Relaxed structures from a DFT study of As on O's site in Al2O3 (R-3c)

They can include metastable forms, forms that only their symmetry keeps from distorting, and reference structures, such as a clean host or a free molecule. Many lattices were held, and may come from another functional. Learned potentials proposed many of the starting structures, and made any amorphous part.

A supercell with the defect (76 Al, 1 As and 113 O atoms, net moment 1 μB), relaxed in HSE06:
190
Lattice="4.7596 10.9917 -4.3321 7.1393 -9.6178 -4.3321 -11.8989 -1.374 -4.3321" pbc="T T T"
Al -0.002 -0.012 -11.097
Al 0.015 -2.765 -10.614
Al -2.371 1.379 -10.595
Al 2.368 1.372 -10.588
O -3.116 -5.388 -9.759
O -0.912 -4.144 -9.778
O -3.082 -2.872 -9.779
O 1.656 -2.868 -9.754
O -0.705 -1.28 -9.804
O -3.298 0.003 -9.763
O 1.468 -0.014 -9.76
O -0.709 1.268 -9.778
O -0.923 4.123 -9.757
O 4.029 -1.266 -9.741
O 6.194 0.018 -9.716
O 4.002 1.258 -9.718
O -3.103 2.859 -9.746
O 1.65 2.854 -9.747
O -3.115 5.381 -9.748
Al -2.35 -1.363 -8.975
Al -4.767 -5.495 -8.904
Al 0.012 -5.485 -8.912
Al 2.392 -1.389 -8.907
Al 7.136 -1.364 -8.904
Al -4.752 2.746 -8.891
Al 0.008 2.749 -8.922
Al 4.744 2.745 -8.879
Al -2.4 6.869 -8.906
Al -2.383 -4.165 -8.468
Al 0.052 -0.006 -8.466
Al -4.765 -8.242 -8.421
Al 2.399 -4.126 -8.43
Al -4.734 -0.021 -8.413
Al 4.763 0.007 -8.4
Al 9.521 0.001 -8.432
Al -2.38 4.139 -8.437
Al 2.384 4.108 -8.417
Al -4.769 8.234 -8.434
O -1.551 -2.728 -7.661
O -3.825 -1.481 -7.672
O -1.578 -0.142 -7.706
O -3.846 -9.625 -7.592
O -6.413 -8.354 -7.581
O -1.696 -8.35 -7.572
O -4.039 -6.764 -7.579
O 0.703 -6.743 -7.559
O -6.226 -5.498 -7.585
O -1.465 -5.504 -7.58
O 3.309 -5.472 -7.55
O -4.036 -4.257 -7.602
O 0.756 -4.256 -7.592
O 5.501 -4.211 -7.582
O -6.429 -2.648 -7.588
O 3.124 -2.637 -7.585
O 7.874 -2.631 -7.586
O 0.96 -1.384 -7.602
O 5.688 -1.369 -7.576
O 10.448 -1.38 -7.605
O -6.393 -0.125 -7.558
O 3.12 -0.114 -7.571
O 7.871 -0.108 -7.581
O -3.991 1.486 -7.576
O 0.757 1.493 -7.608
O 5.486 1.49 -7.559
O 10.247 1.487 -7.591
O -6.204 2.739 -7.567
O 3.307 2.749 -7.568
O -1.413 2.792 -7.618
O 8.062 2.75 -7.571
O -4.019 4.007 -7.582
O 0.746 4.021 -7.573
O 5.484 4.015 -7.556
O -6.404 5.602 -7.588
O -1.653 5.609 -7.578
O 3.108 5.604 -7.578
O -3.846 6.863 -7.588
O 0.92 6.856 -7.573
O -6.41 8.124 -7.605
O -1.676 8.124 -7.563
O -4.05 9.723 -7.579
Al 0.111 -2.783 -6.756
Al 9.529 -2.746 -6.762
Al -2.206 1.401 -6.841
Al -7.142 -6.869 -6.741
Al -2.401 -6.867 -6.727
Al 2.354 -6.829 -6.694
Al -4.79 -2.782 -6.749
Al 4.769 -2.739 -6.737
Al -7.141 1.373 -6.729
Al 2.39 1.37 -6.737
Al 7.142 1.376 -6.73
Al -4.754 5.485 -6.742
Al -0.002 5.502 -6.732
Al 4.758 5.499 -6.73
Al -2.423 9.6 -6.696
Al -2.245 -1.726 -6.387
Al -4.764 -5.506 -6.261
Al -0.019 -5.51 -6.253
Al -7.197 -1.399 -6.27
Al 2.401 -1.365 -6.257
Al 7.149 -1.374 -6.258
Al -9.526 2.75 -6.262
Al 0.064 2.79 -6.258
Al -2.377 6.875 -6.264
Al 2.377 6.878 -6.252
Al 7.134 6.866 -6.256
Al 2.375 -9.587 -6.189
Al 4.761 -5.481 -6.237
Al -4.723 2.73 -6.225
Al 4.77 2.75 -6.237
O -3.324 -2.907 -5.464
O -0.649 -1.546 -5.463
O -0.828 1.437 -5.455
O 4.031 -9.725 -5.398
O 1.627 -8.12 -5.359
O 6.404 -8.125 -5.419
O -0.931 -6.878 -5.404
O 3.835 -6.845 -5.381
O -3.115 -5.641 -5.41
O 1.637 -5.604 -5.4
O 6.415 -5.6 -5.406
O -5.515 -4.045 -5.415
O -0.725 -4.026 -5.418
O 4.038 -4.003 -5.405
O -8.102 -2.767 -5.42
O 1.497 -2.768 -5.429
O 6.221 -2.744 -5.417
O -5.622 -1.582 -5.368
O -10.265 -1.491 -5.426
O 4.039 -1.483 -5.415
As -3.21 -0.064 -5.413
O -7.894 0.108 -5.409
O 1.658 0.115 -5.419
O 6.415 0.111 -5.419
O -10.447 1.374 -5.415
O -5.775 1.41 -5.37
O 3.848 1.372 -5.402
O 1.689 2.649 -5.415
O 6.42 2.632 -5.397
O -7.903 2.656 -5.402
O -3.092 2.745 -5.375
O -5.476 4.229 -5.414
O 4.041 4.236 -5.403
O -0.707 4.259 -5.413
O -3.298 5.524 -5.412
O 1.469 5.503 -5.408
O 6.22 5.494 -5.407
O -0.725 6.77 -5.416
O 4.03 6.757 -5.425
O 6.393 8.348 -5.43
O 1.65 8.358 -5.41
O 3.827 9.62 -5.433
Al 4.757 -8.233 -4.566
Al -2.379 -4.174 -4.558
Al 2.386 -4.128 -4.565
Al -9.543 -0.016 -4.575
Al -0.023 0.02 -4.607
Al 4.771 -0.001 -4.574
Al 2.396 4.13 -4.567
Al -2.358 4.19 -4.569
Al 4.751 8.245 -4.591
Al -5.137 -0.06 -4.448
Al 2.37 -6.873 -4.065
Al -4.78 -2.788 -4.082
Al -0.002 -2.753 -4.102
Al 4.752 -2.752 -4.095
Al -7.234 1.445 -4.075
Al 2.378 1.375 -4.091
Al 0.018 5.508 -4.091
Al 4.774 5.488 -4.086
Al -2.438 1.535 -3.986
O 0.916 -4.121 -3.251
O 3.1 -2.863 -3.251
O -1.672 -2.849 -3.271
O 0.711 -1.258 -3.268
O -1.475 0.035 -3.253
O 3.292 -0.006 -3.25
O 0.727 1.269 -3.25
O 3.116 5.382 -3.256
O 3.101 -5.382 -3.239
O -4.132 -1.304 -3.158
O -6.349 0.041 -3.171
O -1.628 2.919 -3.212
O 3.114 2.859 -3.241
O 0.932 4.126 -3.248
O -4.089 1.311 -3.121
Al -2.412 -1.364 -2.416
Al 2.351 -1.385 -2.417
Al 0.019 2.755 -2.394
Al -0.013 0.004 -1.941
